Relaxed structures from a DFT study of the reaction Si-H* + HfCl4 → Si-HfCl3* + HCl (ligand exchange on a hydrogen-ended surface) on 4H-SiC(0001), with one H on each top Si atom

They can include metastable forms and reference structures, such as a clean host or a free molecule. Learned potentials proposed many of the starting structures, and made any amorphous part.

A slab (C48H24Si48), relaxed in r2SCAN+rVV10 with the first 36 atoms held:
120
Lattice="10.6518 0 0 -5.3259 9.2248 0 0 0 30" pbc="T T F"
H 0 0 6
H 5.326 0 6
H 2.663 1.537 6
H 7.989 1.537 6
H 0 3.075 6
H 5.326 3.075 6
H -2.663 4.612 6
H 2.663 4.612 6
H 0 6.15 6
H 5.326 6.15 6
H -2.663 7.687 6
H 2.663 7.687 6
C 0 0 7.098
C 5.326 0 7.098
C 2.663 1.537 7.098
C 7.989 1.537 7.098
C 0 3.075 7.098
C 5.326 3.075 7.098
C -2.663 4.612 7.098
C 2.663 4.612 7.098
C 0 6.15 7.098
C 5.326 6.15 7.098
C -2.663 7.687 7.098
C 2.663 7.687 7.098
Si 3.551 0 7.729
Si 8.877 0 7.729
Si 0.888 1.537 7.729
Si 6.214 1.537 7.729
Si -1.775 3.075 7.729
Si 3.551 3.075 7.729
Si 0.888 4.612 7.729
Si 6.213 4.612 7.729
Si -1.775 6.15 7.729
Si 3.551 6.15 7.729
Si -4.438 7.687 7.729
Si 0.888 7.687 7.729
C 3.551 0 9.616
C 8.877 0 9.616
C 0.888 1.537 9.616
C 6.214 1.537 9.616
C -1.775 3.075 9.616
C 3.551 3.075 9.617
C 0.888 4.612 9.616
C 6.213 4.612 9.616
C -1.775 6.15 9.616
C 3.551 6.15 9.616
C -4.438 7.687 9.616
C 0.888 7.687 9.616
Si 0 0 10.246
Si 5.326 0 10.246
Si 2.663 1.537 10.245
Si 7.989 1.537 10.246
Si 0 3.075 10.246
Si 5.326 3.075 10.246
Si -2.663 4.612 10.245
Si 2.663 4.612 10.245
Si 0 6.15 10.246
Si 5.326 6.15 10.246
Si -2.663 7.687 10.246
Si 2.663 7.687 10.246
C 0 0 12.129
C 5.326 0 12.129
C 2.663 1.537 12.129
C 7.989 1.537 12.129
C 0 3.075 12.129
C 5.326 3.075 12.129
C -2.663 4.612 12.129
C 2.663 4.612 12.129
C 0 6.15 12.129
C 5.326 6.15 12.129
C -2.663 7.687 12.129
C 2.663 7.687 12.129
Si 1.775 0 12.764
Si 7.101 0 12.764
Si -0.888 1.537 12.764
Si 4.438 1.537 12.764
Si 1.775 3.075 12.763
Si 7.101 3.075 12.764
Si -0.888 4.612 12.764
Si 4.438 4.612 12.764
Si -3.55 6.15 12.764
Si 1.775 6.15 12.764
Si -0.888 7.687 12.764
Si 4.438 7.687 12.764
C 1.775 0 14.656
C 7.101 0 14.656
C -0.888 1.537 14.656
C 4.438 1.537 14.656
C 1.775 3.075 14.656
C 7.101 3.075 14.656
C -0.888 4.612 14.656
C 4.438 4.612 14.656
C -3.55 6.15 14.656
C 1.775 6.15 14.656
C -0.887 7.687 14.656
C 4.438 7.687 14.656
Si 0 0 15.273
Si 5.326 0 15.273
Si 2.663 1.537 15.273
Si 7.989 1.537 15.273
Si 0 3.075 15.273
Si 5.326 3.075 15.273
Si -2.663 4.612 15.273
Si 2.663 4.612 15.272
Si 0 6.15 15.272
Si 5.326 6.15 15.272
Si -2.663 7.687 15.273
Si 2.663 7.687 15.273
H 5.326 0 16.763
H 2.662 1.537 16.763
H 7.988 1.538 16.763
H 0 3.075 16.763
H 5.326 3.075 16.763
H -2.662 4.612 16.763
H 2.663 4.612 16.763
H 0 6.15 16.763
H 5.326 6.15 16.763
H -2.663 7.687 16.763
H 2.663 7.687 16.763
H -5.326 9.224 16.763

A slab (C48Cl4H24HfSi48), relaxed in r2SCAN+rVV10 with the first 36 atoms held:
125
Lattice="10.6518 0 0 -5.3259 9.2248 0 0 0 30" pbc="T T F"
H 0 0 6
H 5.326 0 6
H 2.663 1.537 6
H 7.989 1.537 6
H 0 3.075 6
H 5.326 3.075 6
H -2.663 4.612 6
H 2.663 4.612 6
H 0 6.15 6
H 5.326 6.15 6
H -2.663 7.687 6
H 2.663 7.687 6
C 0 0 7.098
C 5.326 0 7.098
C 2.663 1.537 7.098
C 7.989 1.537 7.098
C 0 3.075 7.098
C 5.326 3.075 7.098
C -2.663 4.612 7.098
C 2.663 4.612 7.098
C 0 6.15 7.098
C 5.326 6.15 7.098
C -2.663 7.687 7.098
C 2.663 7.687 7.098
Si 3.551 0 7.729
Si 8.877 0 7.729
Si 0.888 1.537 7.729
Si 6.214 1.537 7.729
Si -1.775 3.075 7.729
Si 3.551 3.075 7.729
Si 0.888 4.612 7.729
Si 6.213 4.612 7.729
Si -1.775 6.15 7.729
Si 3.551 6.15 7.729
Si -4.438 7.687 7.729
Si 0.888 7.687 7.729
C 3.55 0 9.617
C 8.877 0 9.616
C 0.888 1.538 9.616
C 6.214 1.538 9.616
C -1.775 3.075 9.616
C 3.551 3.075 9.617
C 0.887 4.612 9.616
C 6.214 4.612 9.616
C -1.775 6.15 9.617
C 3.551 6.15 9.616
C -4.438 7.687 9.617
C 0.888 7.687 9.616
Si 0 0 10.246
Si 5.326 0 10.245
Si 2.663 1.537 10.246
Si 7.989 1.538 10.245
Si 0 3.075 10.245
Si 5.326 3.075 10.246
Si -2.663 4.613 10.245
Si 2.663 4.612 10.245
Si 0 6.15 10.245
Si 5.326 6.15 10.245
Si -2.663 7.687 10.246
Si 2.663 7.687 10.245
C 0 0 12.129
C 5.326 0 12.128
C 2.663 1.538 12.129
C 7.989 1.537 12.128
C 0 3.075 12.129
C 5.326 3.075 12.129
C -2.663 4.612 12.129
C 2.663 4.612 12.129
C 5.326 6.15 12.129
C 0 6.15 12.128
C -2.663 7.687 12.129
C 2.663 7.687 12.128
Si 1.775 0 12.764
Si 7.101 0 12.763
Si -0.888 1.538 12.764
Si 4.439 1.538 12.764
Si 1.775 3.075 12.763
Si 7.101 3.075 12.763
Si -0.887 4.612 12.763
Si 4.438 4.612 12.764
Si -3.551 6.15 12.763
Si 1.775 6.15 12.763
Si -0.888 7.688 12.763
Si 4.438 7.688 12.763
C 1.776 0 14.657
C 7.101 0.001 14.654
C -0.888 1.538 14.656
C 4.439 1.538 14.655
C 1.775 3.076 14.655
C 7.101 3.074 14.655
C -0.887 4.612 14.654
C 4.438 4.613 14.656
C -3.551 6.149 14.655
C 1.775 6.149 14.654
C -0.888 7.687 14.656
C 4.438 7.687 14.654
Si -0.001 -0.001 15.272
Si 5.326 0 15.273
Si 2.664 1.539 15.272
Si 7.989 1.537 15.273
Si 0.001 3.075 15.273
Si 5.327 3.075 15.273
Si -2.662 4.611 15.271
Si 2.663 4.613 15.273
Si 0 6.15 15.272
Si 5.325 6.151 15.27
Si -2.663 7.687 15.271
Si 2.661 7.687 15.271
H 5.327 -0.001 16.764
H 2.667 1.545 16.761
H 7.989 1.537 16.764
H 0.001 3.074 16.764
H 5.328 3.076 16.764
H -2.658 4.608 16.759
H 2.664 4.615 16.763
H -0.001 6.15 16.763
H 5.325 6.155 16.762
H -2.664 7.681 16.762
H 2.656 7.687 16.759
H 5.324 9.22 16.763
Cl 1.991 0.158 19.44
Cl 7.088 5.617 19.471
Cl 3.949 7.7 19.478
Hf 6.126 7.572 20.214
Cl 6.156 7.586 22.513

A slab (C48Cl4H24HfSi48), relaxed in r2SCAN+rVV10 with the first 36 atoms held:
125
Lattice="10.6518 0 0 -5.3259 9.2248 0 0 0 30" pbc="T T F"
H 0 0 6
H 5.326 0 6
H 2.663 1.537 6
H 7.989 1.537 6
H 0 3.075 6
H 5.326 3.075 6
H -2.663 4.612 6
H 2.663 4.612 6
H 0 6.15 6
H 5.326 6.15 6
H -2.663 7.687 6
H 2.663 7.687 6
C 0 0 7.098
C 5.326 0 7.098
C 2.663 1.537 7.098
C 7.989 1.537 7.098
C 0 3.075 7.098
C 5.326 3.075 7.098
C -2.663 4.612 7.098
C 2.663 4.612 7.098
C 0 6.15 7.098
C 5.326 6.15 7.098
C -2.663 7.687 7.098
C 2.663 7.687 7.098
Si 3.551 0 7.729
Si 8.877 0 7.729
Si 0.888 1.537 7.729
Si 6.214 1.537 7.729
Si -1.775 3.075 7.729
Si 3.551 3.075 7.729
Si 0.888 4.612 7.729
Si 6.213 4.612 7.729
Si -1.775 6.15 7.729
Si 3.551 6.15 7.729
Si -4.438 7.687 7.729
Si 0.888 7.687 7.729
C 3.551 0 9.616
C 8.877 0 9.617
C 0.888 1.538 9.617
C 6.214 1.537 9.617
C -1.775 3.075 9.616
C 3.551 3.075 9.617
C 0.888 4.612 9.617
C 6.214 4.612 9.616
C -1.775 6.15 9.616
C 3.551 6.15 9.616
C -4.438 7.687 9.617
C 0.888 7.687 9.616
Si 0 0 10.246
Si 5.326 0 10.246
Si 2.663 1.538 10.246
Si 7.989 1.538 10.246
Si 0 3.075 10.246
Si 5.326 3.075 10.246
Si -2.663 4.612 10.246
Si 2.663 4.612 10.245
Si 0 6.15 10.245
Si 5.326 6.15 10.245
Si -2.663 7.687 10.245
Si 2.663 7.687 10.245
C 0 0 12.129
C 5.326 0 12.129
C 2.663 1.538 12.129
C 7.989 1.538 12.129
C 0 3.075 12.129
C 5.326 3.075 12.129
C -2.663 4.612 12.129
C 2.663 4.612 12.128
C 5.326 6.15 12.128
C 0 6.15 12.129
C -2.663 7.687 12.129
C 2.663 7.688 12.128
Si 1.775 0 12.763
Si 7.101 0 12.763
Si -0.888 1.537 12.764
Si 4.438 1.538 12.764
Si 1.776 3.075 12.763
Si 7.101 3.075 12.764
Si -0.888 4.613 12.763
Si 4.438 4.612 12.763
Si -3.55 6.15 12.763
Si 1.775 6.15 12.763
Si -0.888 7.687 12.764
Si 4.438 7.687 12.763
C 1.775 0 14.655
C 7.101 0.001 14.654
C -0.887 1.537 14.657
C 4.438 1.538 14.658
C 1.776 3.075 14.655
C 7.101 3.075 14.657
C -0.888 4.613 14.655
C 4.438 4.612 14.655
C -3.55 6.15 14.655
C 1.775 6.15 14.655
C -0.888 7.688 14.657
C 4.438 7.686 14.654
Si 5.326 0 15.273
Si 2.662 1.538 15.274
Si 7.989 1.537 15.273
Si 0 3.076 15.272
Si 5.326 3.076 15.274
Si -2.662 4.613 15.273
Si 2.663 4.613 15.273
Si 0.001 6.15 15.273
Si 5.326 6.149 15.271
Si -2.663 7.687 15.272
Si 2.662 7.688 15.271
Si 5.326 9.223 15.271
H 5.328 0 16.764
H 2.659 1.537 16.765
H 7.988 1.534 16.764
H 0.002 3.084 16.761
H 5.324 3.082 16.765
H -2.661 4.613 16.763
H 2.663 4.613 16.764
H 5.33 6.146 16.76
H 0.005 6.15 16.764
H -2.665 7.688 16.763
H 2.657 7.692 16.76
H 5.326 9.214 16.761
Cl -0.23 1.538 19.394
Cl 4.086 7.133 19.398
Hf 4.585 8.951 20.719
Cl 8.093 0.241 22.031
Cl -4.262 8.448 22.052

A slab (C48Cl4H24HfSi48), relaxed in r2SCAN+rVV10 with the first 36 atoms held:
125
Lattice="10.6518 0 0 -5.3259 9.2248 0 0 0 30" pbc="T T F"
H 0 0 6
H 5.326 0 6
H 2.663 1.537 6
H 7.989 1.537 6
H 0 3.075 6
H 5.326 3.075 6
H -2.663 4.612 6
H 2.663 4.612 6
H 0 6.15 6
H 5.326 6.15 6
H -2.663 7.687 6
H 2.663 7.687 6
C 0 0 7.098
C 5.326 0 7.098
C 2.663 1.537 7.098
C 7.989 1.537 7.098
C 0 3.075 7.098
C 5.326 3.075 7.098
C -2.663 4.612 7.098
C 2.663 4.612 7.098
C 0 6.15 7.098
C 5.326 6.15 7.098
C -2.663 7.687 7.098
C 2.663 7.687 7.098
Si 3.551 0 7.729
Si 8.876 0 7.729
Si 0.888 1.537 7.729
Si 6.214 1.537 7.729
Si -1.775 3.075 7.729
Si 3.551 3.075 7.729
Si 0.888 4.612 7.729
Si 6.214 4.612 7.729
Si -1.775 6.15 7.729
Si 3.551 6.15 7.729
Si -4.438 7.687 7.729
Si 0.888 7.687 7.729
C 3.551 0 9.617
C 8.877 0 9.617
C 0.888 1.537 9.617
C 6.214 1.537 9.617
C -1.775 3.075 9.617
C 3.551 3.075 9.617
C 0.888 4.612 9.617
C 6.214 4.612 9.617
C -1.775 6.15 9.617
C 3.551 6.15 9.617
C -4.438 7.687 9.617
C 0.888 7.687 9.617
Si 0 0 10.246
Si 5.326 0 10.246
Si 2.663 1.537 10.245
Si 7.989 1.537 10.246
Si 0 3.075 10.246
Si 5.326 3.075 10.246
Si -2.663 4.612 10.246
Si 2.663 4.612 10.246
Si 0 6.149 10.246
Si 5.326 6.15 10.246
Si -2.663 7.687 10.246
Si 2.663 7.687 10.246
C 0 0 12.129
C 5.326 -0.001 12.129
C 2.663 1.537 12.129
C 7.989 1.537 12.129
C 0 3.074 12.129
C 5.326 3.075 12.13
C -2.663 4.612 12.129
C 2.664 4.612 12.129
C 0 6.149 12.129
C 5.326 6.149 12.13
C -2.663 7.687 12.13
C 2.663 7.687 12.129
Si 1.776 0 12.763
Si 7.102 0 12.764
Si -0.887 1.537 12.764
Si 4.439 1.537 12.764
Si 1.776 3.074 12.764
Si 7.102 3.074 12.763
Si -0.887 4.612 12.764
Si 4.438 4.612 12.765
Si -3.55 6.149 12.764
Si 1.775 6.149 12.763
Si -0.887 7.687 12.764
Si 4.439 7.687 12.764
C 1.776 0 14.654
C 7.102 0 14.656
C -0.887 1.537 14.656
C 4.439 1.537 14.656
C 1.776 3.074 14.656
C 7.102 3.074 14.654
C -0.887 4.612 14.656
C 4.439 4.612 14.658
C -3.55 6.149 14.659
C 1.775 6.149 14.654
C -0.887 7.687 14.656
C 4.438 7.687 14.659
Si 0.002 0.001 15.273
Si 5.326 0 15.273
Si 2.663 1.537 15.273
Si 7.989 1.537 15.273
Si 0 3.074 15.273
Si 5.328 3.073 15.273
Si -2.662 4.61 15.273
Si 2.661 4.612 15.273
Si 0 6.149 15.273
Si 5.326 6.149 15.269
Si -2.662 7.689 15.273
Si 2.661 7.686 15.273
H 0.008 0.003 16.762
H 5.326 0 16.764
H 2.663 1.537 16.764
H 7.989 1.537 16.764
H 0.001 3.074 16.764
H 5.334 3.07 16.762
H 2.656 4.616 16.762
H 7.99 4.603 16.762
H -0.001 6.149 16.764
H 5.327 6.149 16.765
H -2.663 7.695 16.762
H 2.656 7.682 16.762
Cl 4.223 4.261 19.415
Cl -3.142 6.134 19.41
Cl 4.244 8.044 19.412
Hf 5.326 6.147 20.141
Cl 5.33 6.149 22.439

A slab (C48Cl3H23HfSi48), relaxed in r2SCAN+rVV10 with the first 36 atoms held:
123
Lattice="10.6518 0 0 -5.3259 9.2248 0 0 0 30" pbc="T T F"
H 0 0 6
H 5.326 0 6
H 2.663 1.537 6
H 7.989 1.537 6
H 0 3.075 6
H 5.326 3.075 6
H -2.663 4.612 6
H 2.663 4.612 6
H 0 6.15 6
H 5.326 6.15 6
H -2.663 7.687 6
H 2.663 7.687 6
C 0 0 7.098
C 5.326 0 7.098
C 2.663 1.537 7.098
C 7.989 1.537 7.098
C 0 3.075 7.098
C 5.326 3.075 7.098
C -2.663 4.612 7.098
C 2.663 4.612 7.098
C 0 6.15 7.098
C 5.326 6.15 7.098
C -2.663 7.687 7.098
C 2.663 7.687 7.098
Si 3.551 0 7.729
Si 8.877 0 7.729
Si 0.888 1.537 7.729
Si 6.214 1.537 7.729
Si -1.775 3.075 7.729
Si 3.551 3.075 7.729
Si 0.888 4.612 7.729
Si 6.213 4.612 7.729
Si -1.775 6.15 7.729
Si 3.551 6.15 7.729
Si -4.438 7.687 7.729
Si 0.888 7.687 7.729
C 3.549 0 9.619
C 8.878 0 9.617
C 0.888 1.537 9.619
C 6.215 1.535 9.614
C -1.775 3.076 9.618
C 3.55 3.074 9.616
C 0.885 4.612 9.614
C 6.214 4.613 9.615
C -1.776 6.151 9.617
C 3.551 6.15 9.615
C -4.437 7.689 9.616
C 0.889 7.688 9.618
Si 5.325 0 10.246
Si 2.663 1.538 10.249
Si 7.991 1.537 10.244
Si 0 3.074 10.246
Si 5.328 3.072 10.238
Si -2.664 4.615 10.247
Si 2.659 4.612 10.238
Si -0.001 6.152 10.244
Si 5.328 6.154 10.243
Si 2.666 7.687 10.247
Si -2.665 7.687 10.251
Si -5.326 9.223 10.251
C 5.323 0.001 12.131
C 2.664 1.539 12.139
C 7.992 1.537 12.126
C 0.002 3.073 12.131
C 5.33 3.07 12.116
C -2.664 4.616 12.132
C 2.657 4.614 12.116
C -0.002 6.152 12.126
C 5.328 6.153 12.121
C -2.667 7.686 12.138
C 2.667 7.688 12.132
C 5.326 9.221 12.138
Si 4.44 4.616 12.725
Si 7.101 0.002 12.759
Si -0.886 1.534 12.769
Si 4.44 1.539 12.766
Si 1.776 3.078 12.766
Si 7.105 3.075 12.752
Si -0.886 4.613 12.759
Si 7.091 6.15 12.784
Si 1.774 6.153 12.752
Si -0.891 7.687 12.769
Si 4.443 7.679 12.784
Si -3.552 9.223 12.774
C 7.098 0.007 14.643
C 7.105 3.077 14.646
C -0.88 4.613 14.643
C 4.435 4.606 14.583
C 1.776 6.154 14.647
C 1.775 0 14.664
C -0.887 1.537 14.663
C 4.443 1.543 14.676
C 1.778 3.081 14.676
C 7.088 6.145 14.684
C -0.889 7.687 14.663
C 4.441 7.674 14.684
Si 5.327 3.104 15.205
Si 2.688 4.628 15.205
Si 2.661 1.533 15.289
Si 7.986 1.536 15.271
Si -0.005 3.079 15.28
Si -2.651 4.614 15.264
Si 0 6.147 15.271
Si -2.668 7.682 15.288
Si 2.658 7.699 15.264
Si 0.006 9.222 15.28
Si 5.324 9.217 15.288
Si 5.3 6.106 15.4
H 5.337 3.264 16.726
H -2.606 4.565 16.744
H 2.823 4.715 16.727
H 2.594 7.714 16.744
H 0.007 0.008 16.779
H 2.656 1.524 16.775
H 7.971 1.538 16.761
H -0.012 3.09 16.77
H 0.01 6.135 16.761
H -2.659 7.697 16.779
H 0.019 9.222 16.77
Hf 4.767 5.189 18.077
Cl 3.701 3.316 18.986
Cl 6.832 5.216 19.076
Cl 3.739 6.977 19.078

A slab (C48Cl3H23HfSi48), relaxed in r2SCAN+rVV10 with the first 36 atoms held:
123
Lattice="10.6518 0 0 -5.3259 9.2248 0 0 0 30" pbc="T T F"
H 0 0 6
H 5.326 0 6
H 2.663 1.537 6
H 7.989 1.537 6
H 0 3.075 6
H 5.326 3.075 6
H -2.663 4.612 6
H 2.663 4.612 6
H 0 6.15 6
H 5.326 6.15 6
H -2.663 7.687 6
H 2.663 7.687 6
C 0 0 7.098
C 5.326 0 7.098
C 2.663 1.537 7.098
C 7.989 1.537 7.098
C 0 3.075 7.098
C 5.326 3.075 7.098
C -2.663 4.612 7.098
C 2.663 4.612 7.098
C 0 6.15 7.098
C 5.326 6.15 7.098
C -2.663 7.687 7.098
C 2.663 7.687 7.098
Si 3.551 0 7.729
Si 8.877 0 7.729
Si 0.888 1.537 7.729
Si 6.214 1.537 7.729
Si -1.775 3.075 7.729
Si 3.551 3.075 7.729
Si 0.888 4.612 7.729
Si 6.213 4.612 7.729
Si -1.775 6.15 7.729
Si 3.551 6.15 7.729
Si -4.438 7.687 7.729
Si 0.888 7.687 7.729
C 3.553 0.001 9.615
C 8.877 0 9.619
C 0.887 1.536 9.62
C 6.215 1.538 9.616
C 3.551 3.075 9.616
C 8.876 3.074 9.616
C 0.886 4.611 9.615
C 6.213 4.613 9.616
C -1.776 6.15 9.616
C 3.55 6.15 9.615
C -4.438 7.688 9.615
C 0.889 7.687 9.62
Si 5.328 0.001 10.246
Si 2.664 1.537 10.245
Si 7.989 1.537 10.247
Si -0.002 3.074 10.246
Si 5.327 3.075 10.244
Si -2.663 4.612 10.244
Si 2.661 4.613 10.242
Si -0.001 6.148 10.245
Si 5.324 6.153 10.243
Si -2.663 7.69 10.242
Si 2.666 7.687 10.252
Si 5.325 9.222 10.252
C 5.329 0.002 12.13
C 2.666 1.538 12.129
C 7.989 1.537 12.133
C -0.004 3.073 12.13
C 5.327 3.075 12.127
C -2.664 4.612 12.127
C 2.658 4.614 12.121
C -0.002 6.148 12.129
C 5.325 6.152 12.121
C -2.662 7.692 12.121
C 2.669 7.686 12.139
C 5.324 9.219 12.139
Si 1.775 0.001 12.763
Si 4.44 1.539 12.765
Si 9.764 1.533 12.77
Si 1.773 3.074 12.757
Si 7.101 3.075 12.759
Si -0.89 4.612 12.765
Si 4.435 4.62 12.751
Si -3.555 6.156 12.75
Si 1.775 6.151 12.763
Si -0.886 7.688 12.757
Si 4.446 7.674 12.794
Si 1.779 9.222 12.77
C 1.768 3.069 14.643
C 4.427 4.614 14.624
C -3.546 6.161 14.623
C -0.879 7.69 14.643
C 1.777 0.002 14.654
C 4.441 1.539 14.671
C 9.763 1.532 14.662
C 7.098 3.081 14.664
C -0.891 4.611 14.671
C 1.773 6.149 14.654
C 4.452 7.663 14.705
C 1.781 9.223 14.662
Si 5.311 3.1 15.228
Si -2.677 4.638 15.228
Si 2.658 4.605 15.247
Si -2.654 7.688 15.247
Si 2.657 1.538 15.274
Si 7.99 1.535 15.282
Si 0.001 3.067 15.278
Si 0.002 6.156 15.274
Si 2.667 7.68 15.289
Si -5.322 9.217 15.289
Si 0.006 9.22 15.278
Si 5.355 6.1 15.394
H 5.304 3.22 16.746
H 2.65 4.576 16.729
H 7.872 4.705 16.746
H -2.626 7.679 16.729
H 0.021 0.022 16.779
H 2.651 1.546 16.764
H 7.988 1.539 16.771
H 0.01 3.069 16.768
H -0.002 6.165 16.764
H 2.633 7.68 16.779
H 0 9.213 16.768
Hf 5.828 5.287 18.12
Cl 6.899 3.433 19.046
Cl 3.749 5.322 19.083
Cl -3.82 7.107 19.085

A slab (C48Cl3H23HfSi48), relaxed in r2SCAN+rVV10 with the first 36 atoms held:
123
Lattice="10.6518 0 0 -5.3259 9.2248 0 0 0 30" pbc="T T F"
H 0 0 6
H 5.326 0 6
H 2.663 1.537 6
H 7.989 1.537 6
H 0 3.075 6
H 5.326 3.075 6
H -2.663 4.612 6
H 2.663 4.612 6
H 0 6.15 6
H 5.326 6.15 6
H -2.663 7.687 6
H 2.663 7.687 6
C 0 0 7.098
C 5.326 0 7.098
C 2.663 1.537 7.098
C 7.989 1.537 7.098
C 0 3.075 7.098
C 5.326 3.075 7.098
C -2.663 4.612 7.098
C 2.663 4.612 7.098
C 0 6.15 7.098
C 5.326 6.15 7.098
C -2.663 7.687 7.098
C 2.663 7.687 7.098
Si 3.551 0 7.729
Si 8.876 0 7.729
Si 0.888 1.537 7.729
Si 6.214 1.537 7.729
Si -1.775 3.075 7.729
Si 3.551 3.075 7.729
Si 0.888 4.612 7.729
Si 6.214 4.612 7.729
Si -1.775 6.15 7.729
Si 3.551 6.15 7.729
Si -4.438 7.687 7.729
Si 0.888 7.687 7.729
C 8.877 0 9.617
C 0.887 1.537 9.617
C 6.213 1.538 9.616
C -1.776 3.076 9.617
C 3.551 3.075 9.617
C 0.889 4.612 9.616
C 6.213 4.613 9.617
C -1.775 6.15 9.618
C 3.551 6.15 9.617
C -4.438 7.687 9.617
C 0.889 7.687 9.617
C -1.775 9.224 9.617
Si 5.326 0 10.243
Si 2.663 1.537 10.244
Si 7.989 1.538 10.245
Si 0 3.075 10.244
Si 5.326 3.076 10.247
Si -2.664 4.613 10.247
Si 2.664 4.613 10.247
Si 0.001 6.15 10.245
Si 5.326 6.15 10.247
Si -2.664 7.686 10.247
Si 2.664 7.687 10.247
Si -5.326 9.224 10.247
C 5.326 0 12.125
C 2.663 1.536 12.127
C 7.989 1.538 12.128
C 0 3.075 12.125
C 5.326 3.076 12.131
C -2.664 4.614 12.132
C 2.665 4.613 12.131
C 0.001 6.15 12.127
C 5.326 6.15 12.129
C -2.664 7.686 12.132
C 2.665 7.686 12.132
C 5.326 9.223 12.131
Si 1.775 -0.001 12.764
Si 7.101 0.001 12.76
Si -0.888 1.538 12.76
Si 4.438 1.536 12.759
Si 1.775 3.074 12.759
Si 7.101 3.075 12.764
Si -0.887 4.612 12.76
Si 4.442 4.618 12.771
Si 1.776 6.15 12.764
Si 7.094 6.15 12.773
Si -0.887 7.686 12.76
Si 4.442 7.681 12.771
C -0.89 1.541 14.65
C 4.435 1.533 14.65
C 7.1 0.004 14.65
C 1.773 3.07 14.65
C 7.1 3.077 14.659
C -0.883 4.613 14.65
C 4.44 4.615 14.663
C 1.778 6.15 14.66
C 7.097 6.15 14.666
C -0.882 7.687 14.65
C 4.441 7.684 14.664
C -3.552 9.222 14.66
Si 5.326 0 15.268
Si 10.645 0.003 15.261
Si 2.662 1.536 15.271
Si 7.988 1.539 15.271
Si 0 3.075 15.268
Si 5.319 3.072 15.26
Si -2.657 4.617 15.262
Si 2.665 4.605 15.26
Si 0.002 6.15 15.271
Si -2.657 7.683 15.262
Si 2.665 7.694 15.261
Si 5.324 6.149 15.386
H 5.326 0 16.759
H 10.624 0.015 16.751
H 2.664 1.539 16.762
H 7.99 1.535 16.762
H -0.001 3.076 16.759
H 5.298 3.06 16.75
H -2.635 4.626 16.752
H 2.668 4.582 16.751
H -0.002 6.15 16.762
H -2.634 7.673 16.752
H 2.667 7.717 16.751
Hf 5.307 6.144 18.255
Cl 6.372 4.306 19.121
Cl 3.184 6.15 19.13
Cl -4.275 7.98 19.119

A slab (C48Cl3H23HfSi48), relaxed in r2SCAN+rVV10 with the first 36 atoms held:
123
Lattice="10.6518 0 0 -5.3259 9.2248 0 0 0 30" pbc="T T F"
H 0 0 6
H 5.326 0 6
H 2.663 1.537 6
H 7.989 1.537 6
H 0 3.075 6
H 5.326 3.075 6
H -2.663 4.612 6
H 2.663 4.612 6
H 0 6.15 6
H 5.326 6.15 6
H -2.663 7.687 6
H 2.663 7.687 6
C 0 0 7.098
C 5.326 0 7.098
C 2.663 1.537 7.098
C 7.989 1.537 7.098
C 0 3.075 7.098
C 5.326 3.075 7.098
C -2.663 4.612 7.098
C 2.663 4.612 7.098
C 0 6.15 7.098
C 5.326 6.15 7.098
C -2.663 7.687 7.098
C 2.663 7.687 7.098
Si 3.551 0 7.729
Si 8.877 0 7.729
Si 0.888 1.537 7.729
Si 6.214 1.537 7.729
Si -1.775 3.075 7.729
Si 3.551 3.075 7.729
Si 0.888 4.612 7.729
Si 6.213 4.612 7.729
Si -1.775 6.15 7.729
Si 3.551 6.15 7.729
Si -4.438 7.687 7.729
Si 0.888 7.687 7.729
C 3.55 0.001 9.616
C 8.876 0 9.616
C 0.889 1.537 9.616
C 6.213 1.539 9.62
C -1.773 3.074 9.615
C 3.551 3.075 9.619
C 0.889 4.613 9.62
C 6.213 4.611 9.615
C -1.776 6.15 9.616
C 3.55 6.149 9.615
C -4.439 7.686 9.616
C 0.886 7.688 9.614
Si 0.001 0 10.244
Si 5.324 0.001 10.245
Si 2.663 1.538 10.247
Si 7.99 1.538 10.245
Si 0.002 3.074 10.246
Si 7.989 4.61 10.242
Si 5.324 6.147 10.243
Si -0.001 6.151 10.245
Si -2.663 7.688 10.244
Si 2.66 7.686 10.242
Si 5.325 3.078 10.252
Si 2.666 4.613 10.252
C 0.001 0 12.127
C 5.323 0.001 12.13
C 2.663 1.538 12.133
C 7.992 1.537 12.129
C 0.003 3.072 12.13
C 5.324 3.081 12.14
C 2.669 4.613 12.139
C 7.99 4.607 12.121
C 5.325 6.148 12.121
C -0.002 6.152 12.129
C -2.664 7.687 12.128
C 2.658 7.686 12.121
Si 1.775 0 12.759
Si 7.099 0.001 12.757
Si -0.886 1.536 12.765
Si 4.439 1.541 12.77
Si 1.779 3.077 12.77
Si 7.101 3.074 12.763
Si -0.886 4.611 12.757
Si 4.446 4.625 12.794
Si 1.774 6.149 12.763
Si 7.096 6.143 12.751
Si -0.889 7.688 12.764
Si 4.435 7.68 12.75
C 7.094 0.006 14.643
C -0.879 4.609 14.643
C 7.106 6.139 14.624
C 4.426 7.686 14.623
C -0.885 1.535 14.672
C 4.437 1.543 14.662
C 1.781 3.076 14.662
C 7.103 3.073 14.654
C 4.452 4.637 14.705
C 1.773 6.15 14.653
C -0.89 7.689 14.67
C -3.554 9.219 14.665
Si -2.654 4.612 15.248
Si -2.676 7.661 15.228
Si 2.658 7.694 15.247
Si 5.311 9.199 15.228
Si 5.327 0.007 15.278
Si 2.665 1.54 15.282
Si 7.982 1.536 15.274
Si 0.006 3.079 15.278
Si 5.33 3.082 15.289
Si 2.668 4.619 15.289
Si 0.002 6.144 15.274
Si 5.354 6.2 15.394
H -2.625 4.62 16.73
H -2.776 7.594 16.745
H 2.651 7.722 16.729
H 5.305 9.077 16.747
H 5.335 0.006 16.768
H 2.662 1.536 16.77
H 7.977 1.528 16.765
H 0 3.086 16.768
H 5.347 3.052 16.779
H 2.633 4.62 16.779
H -0.002 6.136 16.764
Hf 5.821 7.019 18.121
Cl -3.74 8.862 19.044
Cl 6.81 5.19 19.083
Cl 3.745 7.005 19.091
